Relaxed surfaces of AlMn9Nb3Sc2 (Imma)

Miller indices refer to the conventional cell with roughly a = 4.8 Å, b = 24.2 Å, c = 6.8 Å. A slab's termination, or an adsorbate's site, needn't be the most stable one. Unless it was free, the lattice is the bulk crystal's, which may come from another functional.

A (011) slab (4 Al, 36 Mn, 12 Nb and 8 Sc atoms, net moment 9.9 μB), relaxed in PBEsol with the first 20 atoms held:
60
Lattice="4.766 0 0 2.383 12.6397 0 0 0 27.8557" pbc="T T F"
Nb 2.383 7.469 11.553
Mn 4.766 8.854 12.007
Sc 2.383 10.229 12.551
Mn 1.192 0.139 12.722
Mn 3.575 0.139 12.722
Mn 4.766 6.522 12.66
Nb 2.383 2.819 12.874
Mn 4.766 4.21 13.351
Sc 2.383 5.63 13.839
Al 4.766 1.839 14.016
Mn 3.575 8.159 14.016
Mn 5.958 8.159 14.016
Sc 4.766 10.689 14.193
Mn 2.383 12.109 14.682
Nb 2.383 0.86 15.159
Mn 1.192 3.54 15.31
Mn 3.575 3.54 15.31
Mn 2.383 9.797 15.373
Sc 4.766 6.09 15.482
Mn 2.383 7.465 16.026
Al 2.378 12.585 7.402
Mn 3.673 6.499 7.484
Sc 4.826 9.025 7.482
Mn 5.977 6.535 7.819
Mn 2.45 10.332 8.242
Sc 4.765 4.181 8.67
Nb 4.778 11.751 8.698
Mn 1.119 1.636 8.836
Mn 3.674 1.637 8.845
Mn 2.404 8.049 8.808
Mn 2.383 5.583 9.458
Nb 4.753 7.032 9.898
Mn 2.39 3.293 9.999
Mn 3.613 9.592 10.077
Mn 5.955 9.597 10.079
Nb 2.383 12.161 10.314
Al 2.385 0.961 10.784
Nb 4.77 2.387 11.179
Mn 3.6 4.895 11.346
Mn 1.18 4.891 11.352
Mn 4.77 11.214 11.403
Nb 4.766 8.848 16.424
Mn 2.385 5.151 16.634
Mn 3.578 11.445 16.676
Mn 5.948 11.446 16.677
Nb 4.761 1.271 16.86
Al 2.385 2.722 17.275
Nb 4.764 4.188 17.72
Mn 3.605 6.777 17.951
Mn 5.912 6.781 17.956
Nb 2.375 9.307 17.986
Mn 2.365 0.374 18.075
Mn 4.744 10.616 18.558
Mn 4.754 8.447 19.145
Nb 2.361 4.727 19.244
Mn 1.177 2.049 19.302
Mn 3.689 2.143 19.302
Sc 2.348 12.046 19.297
Mn 4.745 5.898 19.901
Sc 2.371 7.571 20.352

A (011) slab (4 Al, 36 Mn, 12 Nb and 8 Sc atoms, net moment 7.8 μB), relaxed in PBEsol with the first 24 atoms held:
60
Lattice="4.766 0 0 2.383 12.6397 0 0 0 27.5441" pbc="T T F"
Nb 4.766 2.35 11.378
Mn 1.192 4.909 11.563
Mn 3.575 4.909 11.563
Mn 4.766 11.188 11.573
Nb 2.383 7.469 11.73
Mn 4.766 8.854 12.184
Sc 2.383 10.229 12.728
Mn 4.766 6.522 12.837
Mn 1.192 0.139 12.899
Mn 3.575 0.139 12.899
Nb 2.383 2.819 13.051
Mn 4.766 4.21 13.528
Sc 2.383 5.63 14.016
Al 4.766 1.839 14.193
Mn 3.575 8.159 14.193
Mn 5.958 8.159 14.193
Sc 4.766 10.689 14.371
Mn 2.383 12.109 14.859
Nb 2.383 0.86 15.336
Mn 1.192 3.54 15.487
Mn 3.575 3.54 15.487
Mn 2.383 9.797 15.55
Sc 4.766 6.09 15.659
Mn 2.383 7.465 16.203
Sc 2.405 3.604 7.449
Sc 4.748 8.894 7.633
Al 2.379 12.579 7.603
Mn 3.707 6.276 7.656
Mn 1.278 6.353 7.761
Mn 2.376 10.273 8.367
Mn 2.389 7.98 8.936
Nb 4.762 11.701 8.861
Mn 1.117 1.661 8.968
Mn 3.645 1.666 8.968
Sc 4.779 4.233 9.121
Mn 2.401 5.574 9.621
Nb 4.745 7.065 10.093
Mn 2.393 3.29 10.225
Mn 3.59 9.57 10.233
Mn 5.948 9.568 10.232
Nb 2.383 12.129 10.461
Al 2.382 0.936 10.936
Nb 4.77 8.846 16.626
Mn 2.376 5.165 16.799
Mn 3.577 11.45 16.854
Mn 5.96 11.45 16.853
Nb 4.772 1.281 17.035
Al 2.379 2.741 17.45
Nb 4.765 4.195 17.874
Mn 3.591 6.844 18.162
Mn 5.925 6.843 18.164
Nb 2.394 9.32 18.19
Mn 2.401 0.405 18.253
Mn 4.794 10.647 18.678
Nb 2.413 4.805 19.363
Mn 4.78 8.515 19.447
Mn 3.578 2.084 19.479
Mn 1.067 2.207 19.48
Sc 2.42 12.08 19.474
Mn 4.802 5.839 20.003

A (010) slab (2 Al, 18 Mn, 6 Nb and 4 Sc atoms, net moment 11 μB), relaxed in PBEsol with the first 12 atoms held:
30
Lattice="4.766 0 0 0 6.8192 0 0 0 25.8945" pbc="T T F"
Sc 2.383 0.852 11.049
Sc 0 2.558 11.049
Mn 1.192 5.114 11.081
Mn 3.575 5.114 11.081
Mn 2.383 3.411 12.285
Mn 0 6.818 12.285
Mn 1.192 1.705 13.458
Mn 3.575 1.705 13.458
Nb 0 4.246 13.496
Nb 2.383 5.983 13.496
Al 0 0 14.747
Al 2.383 3.41 14.747
Mn 2.383 3.617 7.386
Mn 0 6.612 7.386
Mn 1.192 1.705 8.635
Mn 3.575 1.705 8.635
Nb 0 4.213 8.736
Nb 2.383 6.015 8.736
Mn 2.383 3.427 9.807
Mn 0 6.801 9.807
Nb 2.383 0.816 15.954
Nb 0 2.594 15.954
Mn 1.192 5.114 16.08
Mn 3.575 5.114 16.08
Mn 2.383 3.465 17.227
Mn 0 6.764 17.227
Mn 1.192 1.705 18.104
Mn 3.575 1.705 18.104
Sc 0 4.133 18.518
Sc 2.383 6.096 18.518

A (031) slab (4 Al, 36 Mn, 12 Nb and 8 Sc atoms, net moment 6 μB), relaxed in PBEsol with the first 24 atoms held:
60
Lattice="4.766 0 0 2.383 15.8986 0 0 0 24.9235" pbc="T T F"
Nb 4.766 7.401 10.574
Mn 2.383 5.953 10.733
Mn 3.575 13.815 10.75
Mn 5.958 13.815 10.75
Sc 4.766 4.476 10.804
Al 0 0 11.226
Sc 2.383 11.422 11.647
Mn 1.192 2.083 11.702
Mn 3.575 2.083 11.702
Mn 4.766 9.946 11.719
Nb 2.383 8.497 11.878
Mn 2.383 4.08 12.253
Nb 4.766 15.479 12.67
Mn 1.192 6.096 12.783
Mn 3.575 6.096 12.783
Mn 2.383 14.015 12.811
Sc 4.766 12.52 12.952
Mn 4.766 8.091 13.277
Nb 4.766 3.689 13.671
Al 2.383 2.194 13.836
Mn 3.575 10.143 13.836
Mn 5.958 10.143 13.836
Nb 4.766 0.698 14.001
Mn 2.383 12.195 14.395
Mn 3.498 1.435 7.622
Sc 4.767 8.055 7.584
Mn 2.371 9.79 7.569
Mn 1.198 1.397 7.709
Nb 4.765 11.024 7.727
Mn 4.741 3.736 8.002
Al 4.77 13.756 8.374
Mn 1.091 5.775 8.632
Nb 2.389 15.119 8.66
Mn 3.507 5.898 8.753
Nb 2.381 12.193 8.891
Mn 2.353 7.842 9.118
Sc 2.377 3.38 9.379
Mn 4.778 1.885 9.629
Mn 3.562 9.756 9.694
Mn 5.958 9.76 9.698
Nb 2.392 0.37 9.86
Mn 4.764 11.865 10.214
Sc 2.38 7.78 14.706
Mn 4.756 6.248 14.87
Mn 3.577 14.218 14.878
Mn 5.955 14.215 14.878
Nb 2.379 4.764 15.096
Mn 2.386 0.256 15.452
Nb 4.768 11.845 15.675
Mn 1.121 2.228 15.894
Mn 3.675 2.193 15.878
Mn 2.397 10.351 16.014
Sc 4.78 8.945 16.129
Al 4.756 4.312 16.599
Mn 3.692 6.542 16.651
Mn 1.251 6.537 16.927
Nb 2.381 12.782 16.902
Mn 4.759 14.12 16.978
Sc 2.385 15.764 16.982
Mn 2.418 8.514 17.471

A (110) slab (6 Al, 54 Mn, 18 Nb and 12 Sc atoms, net moment 10.6 μB), relaxed in PBEsol with the first 33 atoms held:
90
Lattice="6.8192 0 0 -3.4096 12.4023 0 0 0 28.6989" pbc="T T F"
Mn 3.367 4.326 11.895
Mn -1.705 10.451 11.88
Nb 0.853 5.514 12.127
Mn 5.114 0.578 12.375
Mn 3.367 6.703 12.36
Sc -0.852 7.858 12.586
Mn 1.705 2.91 12.831
Mn 3.408 9.07 12.823
Nb 0.836 10.259 13.056
Mn 5.114 5.285 13.297
Al 3.41 11.487 13.297
Nb 2.574 0.312 13.537
Mn 0.002 1.5 13.77
Mn 1.705 7.661 13.762
Sc 4.262 2.713 14.007
Mn 0.043 3.868 14.233
Mn -1.705 9.993 14.218
Nb 2.557 5.056 14.466
Mn 5.114 0.12 14.713
Mn 0.043 6.245 14.699
Sc 4.262 7.4 14.925
Mn 1.705 2.452 15.17
Mn 0.002 8.612 15.162
Nb 2.574 9.801 15.395
Mn 5.114 4.827 15.635
Al 0 11.029 15.635
Nb -2.574 12.256 15.875
Mn 3.408 1.043 16.108
Mn 1.705 7.203 16.1
Sc 5.967 2.255 16.346
Mn 3.367 3.41 16.572
Mn -1.705 9.535 16.557
Nb 0.853 4.599 16.804
Mn 4.937 1.4 7.686
Mn 3.23 7.446 7.747
Nb 0.557 6.251 7.847
Sc -0.875 8.878 7.822
Mn 1.675 3.704 8.049
Al 0.15 0 8.403
Mn 3.28 9.94 8.438
Nb 0.97 11.314 8.515
Mn 4.938 6.354 8.678
Nb 2.613 1.231 9.008
Mn 1.71 8.58 9.022
Mn -0.013 2.362 9.139
Sc 4.322 3.696 9.127
Mn -1.691 10.872 9.517
Mn 0.024 4.754 9.569
Nb 2.5 5.936 9.872
Mn 5.166 0.989 10.018
Mn -0.004 7.208 10.028
Sc 4.25 8.332 10.26
Mn 0.013 9.544 10.429
Mn 1.734 3.352 10.48
Nb 2.584 10.744 10.724
Mn 5.152 5.74 10.941
Al 0 11.936 10.991
Nb 0.847 0.768 11.189
Mn 3.431 1.963 11.419
Mn 1.696 8.133 11.426
Sc -0.87 3.169 11.635
Mn 1.707 12.078 17.047
Mn 3.327 5.818 17.077
Sc -0.883 6.94 17.281
Mn 1.712 1.943 17.512
Mn 3.408 8.143 17.519
Nb 0.831 9.352 17.729
Mn 5.054 4.397 17.913
Al 3.4 10.57 17.935
Nb -0.82 11.764 18.192
Mn 0.025 0.568 18.486
Mn 1.67 6.759 18.504
Sc 4.326 1.804 18.696
Mn 0.125 2.922 18.912
Mn -1.667 9.106 18.909
Nb 2.425 4.132 19.119
Mn -0.034 5.309 19.359
Mn 1.745 11.646 19.439
Sc 4.256 6.416 19.775
Mn -0.045 7.721 19.757
Mn 1.879 1.466 19.869
Nb 2.571 8.85 19.914
Mn 5.198 3.898 20.185
Nb -2.479 11.239 20.381
Al 0.121 10.095 20.476
Mn 3.467 0.185 20.734
Mn 1.592 6.238 20.894
Sc 6.258 1.478 21.062
Mn 3.409 2.798 21.134
Mn -1.893 8.706 21.214

A (130) slab (6 Al, 54 Mn, 18 Nb and 12 Sc atoms, net moment 3.5 μB), relaxed in PBEsol with the first 33 atoms held:
90
Lattice="6.8192 0 0 -3.4096 14.1155 0 0 0 27.0302" pbc="T T F"
Mn -0.002 0.291 11.34
Mn 1.705 7.385 11.361
Nb 2.557 10.075 11.56
Mn 3.408 5.744 11.779
Mn 1.705 12.765 11.758
Nb 4.246 1.335 11.953
Mn 5.114 4.128 12.212
Mn 0.043 11.119 12.173
Sc -0.852 6.809 12.405
Al 0 2.414 12.587
Mn -1.705 9.472 12.587
Sc -2.558 12.134 12.769
Mn 1.705 0.699 12.962
Mn 3.367 7.824 13.001
Nb 2.574 3.492 13.22
Mn 1.705 6.178 13.416
Mn 0.002 13.199 13.395
Nb 0.853 8.868 13.614
Mn 0.002 4.537 13.834
Mn 1.705 11.559 13.813
Nb 5.983 0.128 14.008
Mn 3.367 9.912 14.228
Mn 5.114 2.922 14.267
Sc 4.262 5.602 14.46
Al 3.41 1.207 14.642
Mn -1.705 8.265 14.642
Sc -0.852 10.927 14.824
Mn -1.705 13.608 15.016
Mn 0.043 6.617 15.056
Nb 0.836 2.286 15.275
Mn 3.408 11.992 15.449
Mn 1.705 4.971 15.471
Nb 2.557 7.661 15.669
Mn 5.141 1.335 7.691
Mn 3.239 8.177 7.748
Nb 2.695 12.197 7.822
Nb 4.1 3.858 8.035
Sc -0.784 9.185 8.096
Mn 0.117 13.415 8.121
Mn 4.875 6.481 8.216
Al -0.003 4.774 8.287
Sc 0.938 0.501 8.483
Mn -1.529 11.901 8.544
Mn 1.72 3.134 8.927
Mn 3.398 10.19 8.869
Nb 2.483 5.869 9.199
Mn 3.408 1.524 9.255
Mn 1.646 8.575 9.347
Nb 0.873 11.205 9.587
Mn -0.035 6.922 9.669
Mn 1.736 13.996 9.654
Nb 5.96 2.579 9.93
Mn 5.114 5.293 10.112
Mn 3.418 12.357 10.128
Sc 4.271 8.014 10.329
Mn -1.722 10.658 10.492
Al 3.39 3.603 10.601
Sc -0.837 13.367 10.711
Mn 1.675 1.877 10.895
Mn -0.004 9.023 10.913
Nb 0.805 4.711 11.152
Mn 3.42 3.311 15.938
Mn 1.696 10.344 15.861
Nb 0.812 13.026 16.073
Mn 5.076 1.756 16.333
Mn 0.057 8.726 16.32
Al 6.782 0.017 16.642
Sc -0.849 4.382 16.55
Mn -1.618 7.092 16.699
Sc 4.29 9.707 16.883
Mn -1.703 12.45 17.119
Mn 3.365 5.398 17.151
Nb 2.546 1.017 17.277
Mn 1.757 3.707 17.538
Mn -0.008 10.821 17.514
Nb 0.953 6.442 17.683
Mn 1.742 9.116 17.929
Mn -0.036 2.092 17.99
Nb 2.481 11.856 18.033
Mn 5.106 0.534 18.336
Mn 3.48 7.436 18.36
Sc 4.227 3.247 18.746
Mn 5.309 5.943 18.671
Mn -1.917 11.245 18.973
Al 0.002 12.951 18.96
Mn 0.186 4.135 19.087
Sc -0.655 8.628 19.092
Nb -2.728 13.813 19.215
Mn 1.76 1.981 19.418
Mn 3.305 9.595 19.471

A (051) slab (6 Al, 54 Mn, 18 Nb and 12 Sc atoms, net moment 22.7 μB), relaxed in PBEsol with the first 30 atoms held:
90
Lattice="4.766 0 0 2.383 20.9469 0 0 0 25.3973" pbc="T T F"
Nb 4.766 9.732 11.413
Sc 2.383 13.942 11.412
Sc 4.766 1.32 11.488
Nb 2.383 5.503 11.468
Nb 4.766 18.105 11.451
Al 2.383 8.325 11.946
Mn 4.766 12.529 11.922
Mn 4.766 20.855 11.926
Mn 4.766 4.121 11.969
Mn 2.383 16.742 11.966
Nb 2.383 11.146 12.423
Sc 4.766 15.33 12.403
Nb 2.383 19.492 12.441
Sc 2.383 2.708 12.479
Nb 4.766 6.918 12.478
Mn 1.192 0.626 13.927
Mn 3.575 0.626 13.927
Mn 1.192 4.808 13.938
Mn 3.575 4.808 13.938
Mn 2.383 6.893 13.948
Al 4.766 11.1 13.927
Mn 3.575 13.236 13.869
Mn 5.958 13.236 13.869
Mn 2.383 15.307 13.905
Mn 3.575 17.392 13.916
Mn 5.958 17.392 13.916
Mn 4.766 19.447 13.897
Mn 4.766 2.753 13.957
Mn 1.192 8.964 13.985
Mn 3.575 8.964 13.985
Sc 2.383 8.141 7.29
Sc 2.383 16.567 7.371
Al 2.383 2.791 7.683
Nb 4.766 4.275 7.671
Nb 4.766 12.632 7.688
Nb 4.766 20.941 7.8
Mn 2.383 11.278 7.926
Mn 4.766 6.862 7.987
Mn 4.766 15.207 7.954
Mn 2.383 19.631 7.975
Sc 4.766 9.782 8.38
Sc 4.766 18.09 8.475
Nb 4.766 1.458 8.595
Nb 2.383 5.522 8.6
Nb 2.383 13.909 8.621
Mn 1.198 7.695 9.87
Mn 3.568 7.695 9.87
Mn 2.383 9.729 9.883
Mn 3.581 16.027 9.932
Mn 5.951 16.027 9.932
Mn 2.383 1.393 9.962
Mn 1.218 3.417 9.968
Mn 3.548 3.417 9.968
Mn 3.559 11.798 9.996
Mn 5.973 11.798 9.996
Mn 4.766 13.898 9.996
Mn 2.383 18.1 9.957
Mn 3.548 20.183 10.022
Mn 5.984 20.183 10.022
Al 4.766 5.569 10.052
Nb 2.383 2.705 15.388
Sc 4.766 6.888 15.446
Nb 2.383 11.045 15.387
Nb 4.766 15.31 15.389
Sc 2.383 19.452 15.366
Mn 4.766 1.3 15.882
Mn 2.383 5.453 15.892
Mn 4.766 9.657 15.921
Al 2.383 13.877 15.888
Mn 4.766 18.014 15.911
Nb 4.766 4.085 16.434
Nb 4.766 12.504 16.428
Nb 2.383 16.638 16.52
Sc 4.766 20.88 16.451
Sc 2.383 8.277 16.593
Mn 1.143 2.067 17.725
Mn 3.623 2.067 17.725
Mn 3.599 18.734 17.711
Mn 5.933 18.734 17.711
Mn 1.138 6.033 17.761
Mn 3.628 6.033 17.761
Mn 3.617 10.497 17.771
Mn 5.915 10.497 17.77
Mn 3.705 14.391 17.838
Mn 5.823 14.39 17.837
Mn 2.383 4.002 17.94
Mn 2.382 12.414 17.874
Mn 2.383 20.782 17.938
Mn 4.766 8.277 17.991
Al 4.767 16.582 18.123

A (101) slab (6 Al, 54 Mn, 18 Nb and 12 Sc atoms, net moment 20.2 μB), relaxed in PBEsol with the first 30 atoms held:
90
Lattice="8.3196 0 0 -4.1598 12.1712 0 0 0 25.1794" pbc="T T F"
Nb 7.699 1.251 11.366
Sc 3.526 3.698 11.357
Nb -0.635 6.086 11.356
Sc 3.526 8.473 11.357
Nb -0.621 10.92 11.366
Mn 2.144 1.289 11.845
Mn 6.304 3.665 11.845
Mn 2.144 6.086 11.845
Mn -2.016 8.506 11.845
Mn 2.144 10.883 11.845
Nb 4.909 1.251 12.324
Sc 0.763 3.698 12.333
Nb 4.923 6.086 12.334
Sc 0.763 8.473 12.333
Nb -3.41 10.92 12.324
Al 2.859 0 13.798
Al 7.019 0 13.798
Mn 0.779 1.289 13.798
Mn 2.86 2.462 13.799
Mn 7.018 2.462 13.797
Mn 4.939 3.665 13.798
Mn -1.336 4.874 13.774
Mn 2.894 4.874 13.823
Mn 0.779 6.086 13.798
Mn -1.336 7.297 13.774
Mn 2.894 7.297 13.823
Mn 4.939 8.506 13.798
Mn -1.302 9.709 13.797
Mn 2.86 9.709 13.799
Mn 0.779 10.883 13.798
Sc 6.391 3.698 7.293
Sc -1.928 8.473 7.293
Nb 2.147 1.146 7.626
Nb 2.147 11.025 7.626
Nb 1.958 6.086 7.668
Mn 0.763 3.647 7.849
Mn 0.763 8.524 7.849
Mn 4.871 1.166 7.863
Mn 4.884 6.086 7.881
Mn -3.448 11.005 7.863
Sc 3.519 3.682 8.365
Sc 3.519 8.489 8.365
Nb 7.669 1.28 8.531
Nb -0.651 10.891 8.531
Nb -0.673 6.086 8.566
Mn 5.591 2.486 9.847
Mn -2.728 9.685 9.847
Al 5.585 0.026 9.942
Mn 3.498 1.286 9.867
Mn 1.429 2.473 9.887
Mn -0.637 3.664 9.865
Mn 1.424 4.85 9.898
Mn 5.613 4.848 9.87
Mn 3.575 6.086 9.936
Mn 1.424 7.322 9.898
Mn 5.613 7.323 9.87
Mn -0.637 8.507 9.865
Mn 1.429 9.698 9.887
Mn 3.498 10.885 9.867
Al -2.735 12.145 9.942
Nb 4.97 6.086 15.216
Nb 4.939 1.222 15.257
Sc 0.818 3.677 15.253
Sc 0.818 8.494 15.253
Nb -3.381 10.949 15.257
Mn 3.598 3.645 15.738
Mn 3.598 8.526 15.738
Mn 7.735 1.283 15.771
Mn -0.577 6.086 15.762
Mn -0.585 10.888 15.771
Nb 2.166 1.2 16.345
Sc 6.354 3.73 16.295
Nb 2.188 6.086 16.259
Sc -1.966 8.442 16.295
Nb 2.166 10.971 16.345
Mn 6.3 1.321 17.482
Mn 4.19 4.94 17.52
Mn 4.19 7.231 17.52
Mn -2.019 10.85 17.482
Mn 4.281 2.435 17.579
Mn 0.064 2.462 17.6
Mn 0.064 9.709 17.6
Mn 4.281 9.736 17.579
Mn 2.201 3.664 17.748
Mn 0.224 4.887 17.663
Mn -1.941 6.086 17.723
Mn 0.224 7.285 17.663
Mn 2.201 8.507 17.748
Al 0.079 0.009 17.908
Al 0.079 12.162 17.908

A (121) slab (6 Al, 54 Mn, 18 Nb and 12 Sc atoms, net moment 17.5 μB), relaxed in PBEsol with the first 33 atoms held:
90
Lattice="8.3196 0 0 -1.4295 12.7827 0 0 0 25.9299" pbc="T T F"
Nb 4.826 6.541 10.969
Mn 0.65 11.556 11.041
Sc 6.223 3.969 11.17
Al 0 0 11.435
Al 4.16 0 11.435
Mn -0.715 6.391 11.435
Sc 0.667 8.814 11.7
Mn 6.24 1.227 11.828
Nb 2.064 6.242 11.9
Mn 0.001 2.344 12.188
Mn 4.158 2.345 12.186
Mn 3.445 8.696 12.174
Nb 4.84 11.141 12.456
Mn 2.08 3.49 12.555
Sc 6.223 8.516 12.629
Mn 0.035 4.634 12.948
Mn 4.125 4.649 12.901
Mn -0.715 10.959 12.901
Nb 2.109 0.741 13.221
Mn 6.24 5.794 13.294
Nb 2.05 10.848 13.368
Mn 4.125 6.955 13.641
Mn 4.875 0.63 13.688
Mn 0.035 6.94 13.688
Sc 6.256 3.073 13.96
Mn 2.08 8.099 14.034
Nb 7.64 0.448 14.133
Mn 0.715 2.893 14.414
Mn 0.001 9.244 14.403
Mn 4.158 9.245 14.401
Nb 2.095 5.347 14.689
Mn 6.24 10.362 14.76
Sc 3.493 2.775 14.889
Sc 0.692 5.257 7.43
Al 6.917 0.996 7.674
Al 2.845 1.058 7.711
Mn 2.47 7.533 7.904
Sc 3.474 10.258 7.877
Mn 0.731 2.412 8.173
Nb 5.033 7.598 8.385
Mn 6.148 10.178 8.384
Mn 2.659 3.441 8.525
Mn 6.978 3.438 8.502
Sc 0.593 9.565 8.726
Mn 4.889 4.739 8.828
Nb -0.667 12.386 8.858
Mn 2.819 5.77 9.151
Mn 6.915 5.799 9.163
Mn 2.004 12.05 9.24
Nb 4.844 1.981 9.485
Mn 0.625 6.922 9.604
Nb 4.799 12.087 9.765
Mn 7.607 1.795 9.936
Mn 2.781 8.167 9.905
Mn 6.847 8.195 9.901
Sc 0.673 4.261 10.24
Mn 4.816 9.353 10.312
Nb 2.059 1.629 10.43
Mn 2.727 10.424 10.631
Mn 3.46 4.089 10.681
Mn 6.911 10.435 10.665
Mn 4.881 5.21 15.141
Al 4.183 11.601 15.116
Al 0.002 11.623 15.155
Sc 6.229 7.625 15.434
Mn 3.517 0.037 15.588
Nb 7.644 5.02 15.569
Mn 5.56 1.185 15.933
Mn 0.707 7.469 15.916
Mn 1.455 1.148 16.018
Nb 2.118 9.973 16.061
Mn 7.675 2.217 16.265
Sc 3.477 7.337 16.516
Mn 1.439 3.39 16.599
Mn 5.572 3.378 16.67
Mn 4.886 9.838 16.746
Nb 6.274 12.388 16.868
Mn 3.407 4.588 16.962
Nb -0.685 9.662 16.997
Mn 1.324 5.688 17.403
Mn 5.603 5.666 17.42
Mn 0.821 11.945 17.512
Nb 3.533 12.067 17.682
Mn 7.53 6.825 17.803
Sc 3.471 1.934 17.852
Mn 1.189 8.217 17.925
Nb 7.672 3.888 18.072
Mn 5.636 8.29 18.1
Mn 6.298 1.504 18.24
Mn 3.141 9.499 18.395
